Relaxed structures: Fm-3m Al(110) on Cmc21 BaMgF4(010)

2 cells of Al(110) on 1 of BaMgF4(010), with [001] along [100]; the film is strained by +3.3% and +2.5% in the plane and −1.8% along its normal. The learned potential PET-MAD placed the film on the substrate, for up to three pairs of terminations. DFT then relaxed up to 6 Å on each side of the interface, with the rest of the substrate held and the rest of the film rigid, and the same atoms of each slab alone.

The interface (Al18Ba6F24Mg6), relaxed in r2SCAN+rVV10:
54
Lattice="4.1085 0 0 0 5.7646 0 0 0 46.08" pbc="T T F"
F 2.054 4.315 6.615
F 2.054 1.431 6.991
Ba 4.106 2.891 7.479
Mg 2.055 5.606 8.056
F 0 5.572 8.227
F 2.054 3.886 9.137
F 2.054 0.961 9.689
F 0.001 2.664 10.518
Mg 2.055 2.69 10.66
Ba 0 5.752 11.488
F 2.054 4.199 11.847
F 2.054 1.515 12.215
F 0 4.397 13.737
F 0 1.317 14.105
Ba 2.054 2.869 14.464
Mg 0 5.569 15.29
F 2.054 5.54 15.414
F 0 3.819 16.219
F 0 0.937 16.855
F 2.054 2.657 17.66
Mg 0 2.687 17.784
Ba 2.054 5.752 18.61
F 0 4.199 18.969
F 0 1.515 19.337
F 2.054 4.397 20.859
F 2.054 1.317 21.227
Ba 0 2.875 21.561
Mg 2.055 5.558 22.442
F 0.001 5.534 22.57
F 2.055 3.708 23.249
F 2.056 0.885 24.084
F 0.002 2.59 24.837
Mg 2.056 2.685 24.892
F 2.057 4.34 25.793
Ba 0.003 5.759 25.836
F 2.058 1.682 26.647
Al 2.062 1.749 28.565
Al 2.063 4.597 28.786
Al 0.009 0.321 29.848
Al 0.009 3.133 29.863
Al 2.063 1.699 31.398
Al 2.063 4.589 31.445
Al 0.01 0.256 32.785
Al 0.01 3.142 32.791
Al 2.064 1.688 34.257
Al 2.064 4.571 34.257
Al 0.008 0.245 35.666
Al 0.008 3.127 35.666
Al 2.063 1.686 36.995
Al 2.063 4.569 36.995
Al 0.009 0.238 38.47
Al 0.009 3.121 38.47
Al 2.063 1.677 39.713
Al 2.063 4.56 39.713

The strained slab of Fm-3m Al(110) alone (Al18), relaxed in r2SCAN+rVV10:
18
Lattice="4.1085 0 0 0 5.7646 0 0 0 24" pbc="T T F"
Al 2.078 1.58 6.387
Al 2.078 4.462 6.387
Al 0.024 0.139 7.66
Al 0.024 3.022 7.661
Al 2.078 1.581 9.149
Al 2.078 4.464 9.149
Al 0.024 0.141 10.532
Al 0.024 3.023 10.532
Al 2.078 1.585 11.993
Al 2.078 4.467 11.993
Al 0.022 0.141 13.402
Al 0.022 3.024 13.402
Al 2.077 1.582 14.731
Al 2.077 4.465 14.731
Al 0.023 0.135 16.206
Al 0.023 3.017 16.206
Al 2.077 1.573 17.45
Al 2.077 4.456 17.45
